Relaxed surfaces of SnB6 (P3m1)

Miller indices refer to the conventional cell with roughly a = 4.9 Å, c = 30.7 Å. A slab's termination, or an adsorbate's site, needn't be the most stable one. Unless it was free, the lattice is the bulk crystal's, which may come from another functional.

A (0001) slab (48 B and 8 Sn atoms), relaxed in r2SCAN with the first 50 atoms held:
56
Lattice="4.8983 0 0 -2.4491 4.242 0 0 0 42.5524" pbc="T T F"
B 0.873 0.504 11.829
B 4.026 0.504 11.829
B 2.449 3.234 11.829
B 0 1.661 12.898
B -1.011 3.412 12.898
B 1.011 3.412 12.898
B 1.434 0.828 13.516
B 3.464 0.828 13.516
B 2.449 2.586 13.516
B 0 1.003 14.574
B -1.581 3.741 14.574
B 1.581 3.741 14.574
B 0 1.823 16.025
B -0.87 3.33 16.025
B 0.87 3.33 16.025
B 2.449 0.251 17.081
B 1.442 1.995 17.081
B 3.456 1.995 17.081
B 0 1.163 17.688
B -1.442 3.661 17.688
B 1.442 3.661 17.688
B -0.871 2.325 18.744
B 0.871 2.325 18.744
B 0 3.833 18.744
B 2.449 0.409 20.197
B 1.579 1.917 20.197
B 3.32 1.917 20.197
B 1.007 0.581 21.253
B 3.891 0.581 21.253
B 2.449 3.079 21.253
B -1.007 2.247 21.859
B 1.007 2.247 21.859
B 0 3.991 21.859
B 1.579 0.912 22.915
B 3.319 0.912 22.915
B 2.449 2.419 22.915
B 0.868 0.501 24.367
B 4.03 0.501 24.367
B 2.449 3.24 24.367
B 0 1.657 25.423
B -1.014 3.414 25.423
B 1.014 3.414 25.423
B 1.438 0.831 26.042
B 3.46 0.831 26.042
B 2.449 2.581 26.042
B 0 1.011 27.114
B -1.574 3.737 27.114
B 1.574 3.737 27.114
Sn 0 2.828 28.458
Sn 0 2.828 31.267
Sn 0 0 6.908
Sn 2.449 1.414 7.683
Sn 2.449 1.414 10.488
Sn 0 0 32.075
Sn 0 0 34.952
Sn 2.449 1.414 35.718

A (01-12) slab (144 B and 24 Sn atoms), relaxed in r2SCAN with the first 71 atoms held:
168
Lattice="4.8983 0 0 0 31.8513 0 0 0 27.9173" pbc="T T F"
B 1.007 30.149 11.462
B 3.891 30.149 11.462
B 1.442 2.695 11.714
B 3.456 2.695 11.714
Sn 0 10.172 11.718
B 0 24.756 11.667
B 0 26.556 11.843
Sn 0 19.969 11.945
B 2.449 29.177 11.909
B 1.014 7.091 11.962
B 3.884 7.091 11.962
B 2.449 30.956 12.103
B 0 1.724 12.162
B 0 3.502 12.355
B 2.449 6.119 12.411
B 2.449 7.909 12.6
Sn 0 17.138 12.727
B 2.449 26.206 12.899
B 2.449 27.997 13.087
B 0 30.614 13.143
B 0 0.541 13.337
B 2.449 3.16 13.395
Sn 0 14.36 13.495
B 1.015 27.024 13.537
B 3.884 27.024 13.537
B 2.449 4.939 13.589
B 0 7.559 13.656
B 0 9.36 13.828
Sn 0 23.954 13.778
B 1.442 31.42 13.785
B 3.456 31.42 13.785
B 1.007 3.966 14.036
B 3.891 3.966 14.036
B 1.438 8.376 14.287
B 3.46 8.376 14.287
B 1.577 25.484 14.299
B 3.322 25.484 14.299
Sn 0 21.25 14.525
B 1.581 28.398 14.537
B 3.318 28.398 14.537
B 0.87 29.906 14.546
B 4.028 29.906 14.546
B 0.871 0.943 14.79
B 4.028 0.943 14.79
B 1.579 2.452 14.797
B 3.32 2.452 14.797
B 1.579 5.34 15.042
B 3.319 5.34 15.042
B 0.868 6.848 15.051
B 4.03 6.848 15.051
Sn 2.449 14.01 15.059
B 0.875 9.764 15.289
B 4.023 9.764 15.289
Sn 0 18.382 15.318
B 1.011 26.87 15.3
B 3.887 26.87 15.3
B 1.442 31.279 15.551
B 3.456 31.279 15.551
B 1.007 3.825 15.803
B 3.891 3.825 15.803
Sn 2.449 11.302 15.807
B 2.449 25.886 15.756
B 2.449 27.686 15.932
Sn 2.449 21.099 16.034
B 0 30.307 15.998
B 1.435 8.221 16.051
B 3.464 8.221 16.051
B 0 0.234 16.192
B 2.449 2.854 16.251
B 2.449 4.632 16.444
B 0 7.249 16.5
Sn 2.449 16.327 8.276
B 0 24.98 8.931
B 0 26.563 9.085
B 2.449 29.498 9.196
B 2.449 31.071 9.332
Sn 0 17.626 9.448
B 0 2.057 9.453
B 1.548 25.816 9.461
B 3.35 25.816 9.461
B 0 3.632 9.581
B 2.449 6.535 9.715
B 0.921 30.272 9.675
B 3.978 30.272 9.675
B 2.449 8.121 9.85
Sn 2.449 13.803 9.789
B 1.529 2.829 9.927
B 3.37 2.829 9.927
B 0.919 7.275 10.184
B 3.979 7.275 10.184
Sn 2.449 19.847 10.209
B 0.894 24.315 10.248
B 4.005 24.315 10.248
Sn 2.449 22.65 10.263
B 0.873 27.228 10.403
B 4.025 27.228 10.403
B 1.561 28.748 10.454
B 3.337 28.748 10.454
B 0.887 1.31 10.711
B 4.011 1.31 10.711
B 1.575 31.654 10.674
B 3.323 31.654 10.674
B 0.875 4.214 10.92
B 4.023 4.214 10.92
B 1.565 5.727 10.948
B 3.334 5.727 10.948
Sn 0 12.891 11.035
B 1.572 8.647 11.207
B 3.326 8.647 11.207
B 1.446 25.733 11.245
B 3.452 25.733 11.245
Sn 2.449 16.296 11.3
B 0 9.044 16.683
Sn 2.449 18.27 16.87
B 0 27.319 16.923
B 0 29.111 17.154
B 2.449 31.714 17.246
B 2.449 1.643 17.424
B 0 4.311 17.493
Sn 2.449 15.443 17.571
B 1.431 28.128 17.561
B 3.467 28.128 17.561
B 0 6.081 17.689
B 2.449 8.722 17.749
Sn 2.449 24.974 17.822
B 1.009 0.667 17.864
B 3.889 0.667 17.864
B 2.449 10.506 17.886
B 1.443 5.115 18.116
B 3.455 5.115 18.116
B 1.003 9.534 18.335
B 3.896 9.534 18.335
B 0.885 26.583 18.285
B 4.013 26.583 18.285
B 0.889 29.458 18.626
B 4.009 29.458 18.626
B 1.572 30.991 18.682
B 3.326 30.991 18.682
B 1.56 2.07 18.872
B 3.339 2.07 18.872
B 0.877 3.59 18.908
B 4.022 3.59 18.908
B 0.89 6.516 19.137
B 4.008 6.516 19.137
B 1.576 8.04 19.187
B 3.323 8.04 19.187
Sn 0 12.622 19.207
Sn 0 15.4 19.218
B 1.555 10.973 19.305
B 3.343 10.973 19.305
B 1.56 27.885 19.336
B 3.338 27.885 19.336
B 0.921 0.54 19.657
B 3.977 0.54 19.657
B 0 26.883 19.787
B 0 28.546 19.763
B 1.527 4.979 19.907
B 3.371 4.979 19.907
Sn 2.449 22.985 19.904
B 2.449 31.586 20.025
B 2.449 1.309 20.121
B 0.908 9.47 20.12
B 3.99 9.47 20.12
B 0 4.178 20.247
B 0 5.751 20.385
Sn 0 24.655 20.447
B 2.449 8.715 20.5
B 2.449 10.299 20.62

A (01-12) slab (240 B and 40 Sn atoms), relaxed in r2SCAN with the first 71 atoms held:
280
Lattice="4.8983 0 0 0 31.8513 0 0 0 36.0948" pbc="T T F"
B 1.442 31.279 15.551
B 3.456 31.279 15.551
B 1.007 3.825 15.803
B 3.891 3.825 15.803
Sn 2.449 11.302 15.807
B 2.449 25.886 15.756
B 2.449 27.686 15.932
Sn 2.449 21.099 16.034
B 0 30.307 15.998
B 1.435 8.221 16.051
B 3.464 8.221 16.051
B 0 0.234 16.192
B 2.449 2.854 16.251
B 2.449 4.632 16.444
B 0 7.249 16.5
B 0 9.039 16.689
Sn 2.449 18.268 16.816
B 0 27.336 16.988
B 0 29.127 17.176
B 2.449 31.744 17.232
B 2.449 1.671 17.425
B 0 4.29 17.484
Sn 2.449 15.49 17.584
B 1.434 28.154 17.626
B 3.464 28.154 17.626
B 0 6.068 17.678
B 2.449 8.689 17.744
B 1.007 0.699 17.873
B 3.891 0.699 17.873
B 2.449 10.49 17.917
Sn 2.449 25.084 17.866
B 1.442 5.096 18.125
B 3.456 5.096 18.125
B 1.011 9.505 18.376
B 3.888 9.505 18.376
B 0.873 26.614 18.388
B 4.026 26.614 18.388
Sn 2.449 22.38 18.614
B 0.869 29.527 18.626
B 4.03 29.527 18.626
B 1.579 31.036 18.634
B 3.319 31.036 18.634
B 1.578 2.072 18.879
B 3.32 2.072 18.879
B 0.871 3.582 18.886
B 4.028 3.582 18.886
B 0.87 6.47 19.131
B 4.028 6.47 19.131
B 1.581 7.978 19.14
B 3.317 7.978 19.14
Sn 0 15.139 19.147
B 1.574 10.894 19.378
B 3.324 10.894 19.378
Sn 2.449 19.512 19.406
B 1.438 28 19.389
B 3.46 28 19.389
B 1.007 0.558 19.64
B 3.891 0.558 19.64
B 0 27.016 19.845
B 1.442 4.955 19.892
B 3.456 4.955 19.892
Sn 0 12.432 19.896
B 0 28.816 20.021
B 1.014 9.351 20.14
B 3.884 9.351 20.14
Sn 0 22.229 20.122
B 2.449 31.437 20.087
B 2.449 1.364 20.281
B 0 3.984 20.339
B 0 5.762 20.533
B 2.449 8.379 20.589
Sn 2.449 15.997 8.061
Sn 0 17.482 9.041
B 0 24.886 8.997
B 0 26.472 9.114
B 2.449 29.458 9.202
B 2.449 31.03 9.335
B 0 2.066 9.468
B 1.548 25.732 9.505
B 3.35 25.732 9.505
B 0 3.64 9.587
B 0.921 30.231 9.681
B 3.977 30.231 9.681
B 2.449 6.589 9.756
B 1.526 2.836 9.935
B 3.372 2.836 9.935
B 2.449 8.173 9.904
Sn 2.449 13.679 9.86
Sn 2.449 19.782 9.938
B 0.919 7.326 10.234
B 3.979 7.326 10.234
Sn 2.449 22.574 10.227
B 0.894 24.239 10.321
B 4.005 24.239 10.321
B 0.874 27.164 10.42
B 4.024 27.164 10.42
B 1.558 28.694 10.456
B 3.34 28.694 10.456
B 0.89 1.3 10.716
B 4.008 1.3 10.716
B 1.572 31.628 10.673
B 3.326 31.628 10.673
B 0.878 4.235 10.925
B 4.02 4.235 10.925
B 1.561 5.76 10.973
B 3.337 5.76 10.973
Sn 2.449 16.329 11.03
Sn 0 12.934 11.182
B 1.57 8.695 11.262
B 3.328 8.695 11.262
B 1.445 25.67 11.286
B 3.453 25.67 11.286
B 1.007 30.103 11.471
B 3.892 30.103 11.471
Sn 0 20.077 11.649
B 1.44 2.704 11.725
B 3.458 2.704 11.725
B 0 24.691 11.747
Sn 0 10.226 11.79
B 0 26.486 11.86
B 2.449 29.137 11.901
B 1.017 7.131 12.017
B 3.881 7.131 12.017
B 2.449 30.909 12.088
B 0 1.734 12.16
B 0 3.509 12.345
B 2.449 6.156 12.426
Sn 0 17.187 12.366
B 2.449 7.938 12.652
B 2.449 26.17 12.918
B 2.449 27.968 13.089
B 0 30.6 13.134
B 0 0.536 13.329
B 2.449 3.164 13.386
B 1.015 27.001 13.539
B 3.883 27.001 13.539
B 2.449 4.948 13.588
Sn 0 14.515 13.595
B 0 7.563 13.667
B 1.442 31.409 13.772
B 3.457 31.409 13.772
B 0 9.36 13.855
Sn 0 23.943 13.868
B 1.009 3.968 14.026
B 3.889 3.968 14.026
B 1.433 8.376 14.294
B 3.466 8.376 14.294
B 1.579 25.473 14.328
B 3.319 25.473 14.328
Sn 0 21.183 14.366
B 1.579 28.389 14.536
B 3.319 28.389 14.536
B 0.869 29.901 14.547
B 4.029 29.901 14.547
B 0.872 0.94 14.784
B 4.026 0.94 14.784
B 1.579 2.453 14.795
B 3.319 2.453 14.795
B 1.579 5.341 15.043
B 3.319 5.341 15.043
B 0.868 6.848 15.058
B 4.031 6.848 15.058
Sn 2.449 14.034 15.091
Sn 0 18.359 15.215
B 0.874 9.767 15.3
B 4.024 9.767 15.3
B 1.011 26.867 15.307
B 3.888 26.867 15.307
B 2.449 10.169 20.776
Sn 0 19.39 20.987
B 2.449 28.466 21.047
B 2.449 30.251 21.243
B 0 1.026 21.323
B 0 2.803 21.522
B 2.449 5.419 21.588
Sn 0 16.595 21.672
B 1.016 29.284 21.685
B 3.883 29.284 21.685
B 2.449 7.197 21.775
B 0 9.804 21.827
B 1.444 1.83 21.971
B 3.455 1.83 21.971
B 0 11.6 21.98
Sn 0 26.177 21.964
B 1.005 6.225 22.231
B 3.893 6.225 22.231
B 1.438 10.626 22.449
B 3.46 10.626 22.449
B 1.571 27.736 22.432
B 3.327 27.736 22.432
B 0.87 0.313 22.719
B 4.028 0.313 22.719
B 1.581 30.655 22.685
B 3.317 30.655 22.685
B 0.87 3.199 22.98
B 4.028 3.199 22.98
B 1.578 4.71 22.993
B 3.32 4.71 22.993
B 1.58 7.598 23.229
B 3.318 7.598 23.229
B 0.869 9.108 23.229
B 4.029 9.108 23.229
Sn 2.449 16.335 23.246
B 0.871 12.026 23.42
B 4.027 12.026 23.42
Sn 0 20.924 23.421
B 1.018 29.126 23.44
B 3.88 29.126 23.44
Sn 0 23.837 23.601
B 1.441 1.682 23.745
B 3.457 1.682 23.745
Sn 2.449 13.578 23.871
B 2.449 28.137 23.863
B 1.009 6.089 24.007
B 3.889 6.089 24.007
B 2.449 29.937 24.072
B 0 0.711 24.171
B 1.432 10.498 24.218
B 3.466 10.498 24.218
B 0 2.485 24.387
B 2.449 5.104 24.451
B 2.449 6.895 24.643
B 0 9.528 24.674
B 0 11.329 24.833
Sn 2.449 20.625 24.919
B 0 29.571 25.065
Sn 2.449 23.587 25.244
B 0 31.358 25.321
B 2.449 2.118 25.438
B 2.449 3.895 25.62
B 0 6.58 25.685
Sn 2.449 17.864 25.746
B 1.434 30.375 25.715
B 3.464 30.375 25.715
B 0 8.356 25.865
B 2.449 11.002 25.889
Sn 2.449 27.236 25.915
B 2.449 12.794 25.986
B 1.01 2.92 26.057
B 3.889 2.92 26.057
B 1.441 7.388 26.301
B 3.457 7.388 26.301
B 0.884 28.829 26.425
B 4.014 28.829 26.425
B 1.007 11.823 26.461
B 3.892 11.823 26.461
B 0.89 31.702 26.8
B 4.008 31.702 26.8
B 1.573 1.387 26.872
B 3.325 1.387 26.872
B 1.558 4.33 27.067
B 3.34 4.33 27.067
B 0.878 5.858 27.102
B 4.02 5.858 27.102
B 0.891 8.801 27.308
B 4.007 8.801 27.308
B 1.575 10.332 27.336
B 3.323 10.332 27.336
Sn 0 14.91 27.312
Sn 0 17.667 27.35
B 1.556 13.271 27.408
B 3.342 13.271 27.408
B 1.559 30.12 27.491
B 3.34 30.12 27.491
B 0.922 2.788 27.848
B 3.977 2.788 27.848
Sn 2.449 25.096 27.85
B 0 29.117 27.922
B 0 30.785 27.934
B 1.526 7.263 28.09
B 3.372 7.263 28.09
B 2.449 1.981 28.224
B 0.908 11.778 28.243
B 3.99 11.778 28.243
B 2.449 3.553 28.311
Sn 0 26.792 28.296
B 0 6.463 28.437
B 0 8.037 28.559
B 2.449 11.028 28.637
B 2.449 12.613 28.732

A (0001) slab (48 B and 8 Sn atoms), relaxed in r2SCAN with the first 49 atoms held:
56
Lattice="4.8983 0 0 -2.4491 4.242 0 0 0 42.0981" pbc="T T F"
Sn 2.449 1.414 13.43
B 0.873 0.504 14.766
B 4.026 0.504 14.766
B 2.449 3.234 14.766
B 0 1.661 15.835
B -1.011 3.412 15.835
B 1.011 3.412 15.835
B 1.434 0.828 16.453
B 3.464 0.828 16.453
B 2.449 2.586 16.453
B 0 1.003 17.511
B -1.581 3.741 17.511
B 1.581 3.741 17.511
B 0 1.823 18.962
B -0.87 3.33 18.962
B 0.87 3.33 18.962
B 2.449 0.251 20.018
B 1.442 1.995 20.018
B 3.456 1.995 20.018
B 0 1.163 20.625
B -1.442 3.661 20.625
B 1.442 3.661 20.625
B -0.871 2.325 21.681
B 0.871 2.325 21.681
B 0 3.833 21.681
B 2.449 0.409 23.134
B 1.579 1.917 23.134
B 3.32 1.917 23.134
B 1.007 0.581 24.19
B 3.891 0.581 24.19
B 2.449 3.079 24.19
B -1.007 2.247 24.796
B 1.007 2.247 24.796
B 0 3.991 24.796
B 1.579 0.912 25.852
B 3.319 0.912 25.852
B 2.449 2.419 25.852
B 0.868 0.501 27.304
B 4.03 0.501 27.304
B 2.449 3.24 27.304
B 0 1.657 28.36
B -1.014 3.414 28.36
B 1.014 3.414 28.36
B 1.438 0.831 28.979
B 3.46 0.831 28.979
B 2.449 2.581 28.979
B 0 1.011 30.051
B -1.574 3.737 30.051
B 1.574 3.737 30.051
Sn 0 0 6.874
Sn 2.449 1.414 7.412
Sn 0 0 9.853
Sn 2.449 1.414 10.614
Sn 0 2.828 31.393
Sn 0 2.828 34.199
Sn 0 0 34.976

A (01-12) slab (144 B and 24 Sn atoms), relaxed in r2SCAN with the first 59 atoms held:
168
Lattice="4.8983 0 0 0 31.8513 0 0 0 26.3742" pbc="T T F"
B 0 6.779 10.929
Sn 2.449 16.008 11.057
B 0 25.076 11.229
B 0 26.867 11.416
B 2.449 29.484 11.473
B 0 2.03 11.725
B 2.449 31.262 11.666
Sn 2.449 13.23 11.824
B 0 3.809 11.918
B 1.434 25.894 11.866
B 3.464 25.894 11.866
B 2.449 6.429 11.985
Sn 2.449 22.824 12.107
B 1.007 30.29 12.114
B 3.891 30.29 12.114
B 2.449 8.23 12.158
B 1.442 2.836 12.366
B 3.456 2.836 12.366
B 1.011 7.246 12.616
B 3.888 7.246 12.616
B 0.873 24.354 12.629
B 4.026 24.354 12.629
Sn 2.449 20.12 12.854
B 0.869 27.268 12.866
B 4.03 27.268 12.866
B 1.579 28.776 12.875
B 3.319 28.776 12.875
B 0.871 1.322 13.127
B 4.028 1.322 13.127
B 1.578 31.664 13.12
B 3.32 31.664 13.12
B 0.87 4.21 13.371
B 4.028 4.21 13.371
B 1.581 5.718 13.38
B 3.317 5.718 13.38
Sn 0 12.88 13.388
B 1.574 8.634 13.619
B 3.324 8.634 13.619
Sn 2.449 17.252 13.647
B 1.438 25.74 13.63
B 3.46 25.74 13.63
B 1.007 30.149 13.881
B 3.891 30.149 13.881
B 1.442 2.695 14.132
B 3.456 2.695 14.132
Sn 0 10.172 14.136
B 0 24.756 14.085
B 0 26.556 14.261
B 2.449 29.177 14.328
B 1.014 7.091 14.38
B 3.884 7.091 14.38
Sn 0 19.969 14.363
B 2.449 30.956 14.521
B 0 1.724 14.58
B 0 3.502 14.773
B 2.449 6.119 14.83
B 2.449 7.909 15.018
Sn 0 17.138 15.145
B 2.449 26.206 15.318
B 2.449 23.775 7.29
B 2.449 25.361 7.417
B 0 28.342 7.526
B 0 29.915 7.665
B 2.449 0.927 7.795
B 0.902 24.616 7.793
B 3.996 24.616 7.793
B 2.449 2.502 7.912
Sn 0 12.955 8.024
B 1.529 29.114 8.005
B 3.37 29.114 8.005
B 0 5.436 8.06
B 0 7.026 8.211
B 0.921 1.699 8.263
B 3.977 1.699 8.263
B 1.534 6.176 8.535
B 3.364 6.176 8.535
Sn 0 18.619 8.563
Sn 0 21.43 8.582
B 1.56 23.116 8.605
B 3.338 23.116 8.605
B 1.574 26.046 8.726
B 3.324 26.046 8.726
B 0.891 27.577 8.776
B 4.007 27.577 8.776
B 1.56 0.172 9.047
B 3.338 0.172 9.047
B 0.877 30.504 9.004
B 4.022 30.504 9.004
B 1.572 3.095 9.248
B 3.326 3.095 9.248
B 0.887 4.618 9.281
B 4.011 4.618 9.281
Sn 2.449 11.878 9.3
Sn 0 15.503 9.531
B 0.884 7.549 9.561
B 4.015 7.549 9.561
B 1.001 24.552 9.579
B 3.897 24.552 9.579
B 1.445 28.983 9.798
B 3.453 28.983 9.798
B 2.449 23.579 10.024
B 1.007 1.573 10.056
B 3.891 1.573 10.056
Sn 2.449 9.127 10.073
Sn 2.449 18.877 10.196
B 2.449 25.364 10.162
B 0 28.02 10.222
B 1.439 5.986 10.32
B 3.459 5.986 10.32
B 0 29.788 10.419
B 2.449 0.604 10.492
B 2.449 2.379 10.675
B 0 5.006 10.736
B 2.449 27.979 15.508
B 0 30.608 15.571
B 0 0.531 15.754
B 2.449 3.196 15.826
Sn 0 14.307 15.879
B 1.011 27.003 15.929
B 3.887 27.003 15.929
B 2.449 4.963 16.023
B 0 7.609 16.082
B 0 9.392 16.213
Sn 0 23.913 16.18
B 1.442 31.414 16.189
B 3.456 31.414 16.189
B 1.004 4.001 16.448
B 3.894 4.001 16.448
B 1.447 8.424 16.664
B 3.451 8.424 16.664
B 1.572 25.45 16.701
B 3.326 25.45 16.701
Sn 0 21.201 17.003
B 1.562 28.372 16.964
B 3.336 28.372 16.964
B 0.877 29.893 16.996
B 4.021 29.893 16.996
B 0.889 0.962 17.198
B 4.009 0.962 17.198
B 1.573 2.481 17.241
B 3.325 2.481 17.241
B 1.559 5.405 17.47
B 3.34 5.405 17.47
B 0.874 6.933 17.521
B 4.024 6.933 17.521
Sn 2.449 14.374 17.543
B 0.893 9.867 17.629
B 4.005 9.867 17.629
Sn 2.449 11.542 17.581
B 0.916 26.82 17.717
B 3.982 26.82 17.717
Sn 0 18.093 17.843
B 1.528 31.287 17.982
B 3.37 31.287 17.982
B 2.449 25.972 18.06
B 0.92 3.867 18.241
B 3.978 3.867 18.241
B 2.449 27.556 18.189
B 0 30.483 18.332
B 1.543 8.366 18.45
B 3.355 8.366 18.45
Sn 2.449 20.425 18.422
B 0 0.208 18.451
B 2.449 3.065 18.581
B 2.449 4.64 18.718
B 0 7.616 18.831
B 0 9.202 18.947
Sn 2.449 17.623 19.451

A (01-11) slab (144 B and 24 Sn atoms), relaxed in r2SCAN with the first 75 atoms held:
168
Lattice="4.8983 0 0 -2.4491 30.9922 0 0 0 28.3776" pbc="T T F"
B 1.574 8.224 11.542
B 3.324 8.224 11.542
B 0 1.247 11.583
B 0 26.588 11.764
Sn 0 12.462 11.874
Sn 2.449 22.489 11.916
B 0 2.984 12.009
B 1.014 6.594 12.093
B 3.884 6.594 12.093
B -1.434 25.564 12.082
B 1.434 25.564 12.082
B 2.449 29.174 12.166
Sn 0 9.68 12.258
Sn 2.449 19.71 12.3
B 2.449 5.571 12.41
B -0.873 23.937 12.634
B 0.873 23.937 12.634
B 2.449 30.912 12.592
Sn 2.449 16.762 12.707
B 2.449 7.321 12.833
B -1.007 29.889 12.908
B 1.007 29.889 12.908
B 2.449 2.508 12.996
B -0.869 26.794 13.254
B 0.869 26.794 13.254
B 2.449 4.245 13.422
B -1.579 28.287 13.462
B 1.579 28.287 13.462
B 1.007 3.223 13.737
B 3.891 3.223 13.737
B 0 6.834 13.834
Sn 0 19.361 13.775
B -1.438 25.178 13.81
B 1.438 25.178 13.81
B 0.871 0.126 14.086
B 4.028 0.126 14.086
B 0 24.144 14.132
B 0 8.597 14.242
Sn 0 16.452 14.177
B 1.579 1.621 14.292
B 3.32 1.621 14.292
B 0 25.904 14.543
B 1.438 7.56 14.567
B 3.46 7.56 14.567
Sn 0 13.596 14.572
B -1.007 29.516 14.64
B 1.007 29.516 14.64
B 1.579 4.452 14.915
B 3.319 4.452 14.915
B 2.449 28.494 14.955
B 0.868 5.945 15.123
B 4.03 5.945 15.123
B 2.449 30.231 15.382
B 1.007 2.85 15.47
B 3.891 2.85 15.47
B 2.449 25.418 15.544
B 0.875 8.804 15.744
B 4.023 8.804 15.744
B 2.449 1.827 15.785
B 2.449 27.168 15.966
Sn 2.449 13.043 16.076
Sn 0 23.07 16.118
B 2.449 3.565 16.212
B 1.435 7.174 16.295
B 3.464 7.174 16.295
B -1.015 26.145 16.284
B 1.015 26.145 16.284
B 0 29.755 16.368
Sn 2.449 10.261 16.46
Sn 0 20.291 16.502
B 0 6.151 16.612
B 2.449 0.5 16.794
B -1.577 24.517 16.837
B 1.577 24.517 16.837
Sn 0 17.343 16.909
B 2.449 24.071 7.284
Sn 0 18.999 7.513
B 2.449 25.628 7.604
B -0.905 24.836 7.884
B 0.905 24.836 7.884
B 0 28.566 8.101
B 0 30.107 8.447
Sn 0 16.211 8.466
Sn 0 21.585 8.505
B -1.558 23.249 8.505
B 1.558 23.249 8.505
B -1.529 29.267 8.68
B 1.529 29.267 8.68
B 0 1.922 8.952
B -1.575 26.138 8.991
B 1.575 26.138 8.991
B -0.89 27.645 9.24
B 0.89 27.645 9.24
B 0 3.467 9.279
Sn 2.449 18.768 9.389
B 1.529 2.625 9.522
B 3.369 2.625 9.522
B -1.002 24.553 9.648
B 1.002 24.553 9.648
B 2.449 6.329 9.792
B -0.876 30.508 9.854
B 0.876 30.508 9.854
Sn 2.449 15.746 10.012
B 2.449 23.537 9.966
B 0.889 1.013 10.097
B 4.01 1.013 10.097
B 2.449 7.89 10.129
Sn 2.449 12.848 10.304
B 2.449 25.283 10.331
B 0.914 7.002 10.354
B 3.984 7.002 10.354
B -1.445 28.899 10.439
B 1.445 28.899 10.439
B 0.875 3.872 10.682
B 4.023 3.872 10.682
B 0 27.889 10.733
B 1.564 5.371 10.908
B 3.334 5.371 10.908
B 0 29.614 11.162
B 1.442 2.265 11.283
B 3.456 2.265 11.283
B 0 24.83 11.346
B 0 7.907 17.031
B -1.442 30.472 17.094
B 1.442 30.472 17.094
B 0 3.119 17.212
B -1.564 27.364 17.471
B 1.564 27.364 17.471
B 0 4.845 17.64
B -0.876 28.864 17.695
B 0.876 28.864 17.695
B 1.445 3.835 17.934
B 3.453 3.835 17.934
B 2.449 7.451 18.046
B -0.913 25.732 18.023
B 0.913 25.732 18.023
Sn 2.449 20.068 18.194
B 1.561 0.73 18.28
B 3.338 0.73 18.28
B 2.449 24.839 18.259
B 2.449 9.201 18.416
Sn 2.449 17.074 18.426
B 0.876 2.227 18.521
B 4.023 2.227 18.521
B 2.449 26.4 18.584
B 1.003 8.18 18.733
B 3.895 8.18 18.733
Sn 2.449 14.205 18.751
B -1.529 30.11 18.855
B 1.529 30.11 18.855
B 0.89 5.086 19.132
B 4.009 5.086 19.132
B 0 29.269 19.098
B 1.576 6.589 19.382
B 3.322 6.589 19.382
B 0 30.814 19.425
B 1.529 3.466 19.694
B 3.369 3.466 19.694
B 0 2.626 19.928
B 1.555 9.478 19.884
B 3.344 9.478 19.884
Sn 0 11.126 19.991
B 0 4.168 20.271
Sn 0 13.865 20.358
B 0.908 7.881 20.495
B 3.99 7.881 20.495
B 2.449 7.082 20.772
B 2.449 8.638 21.095
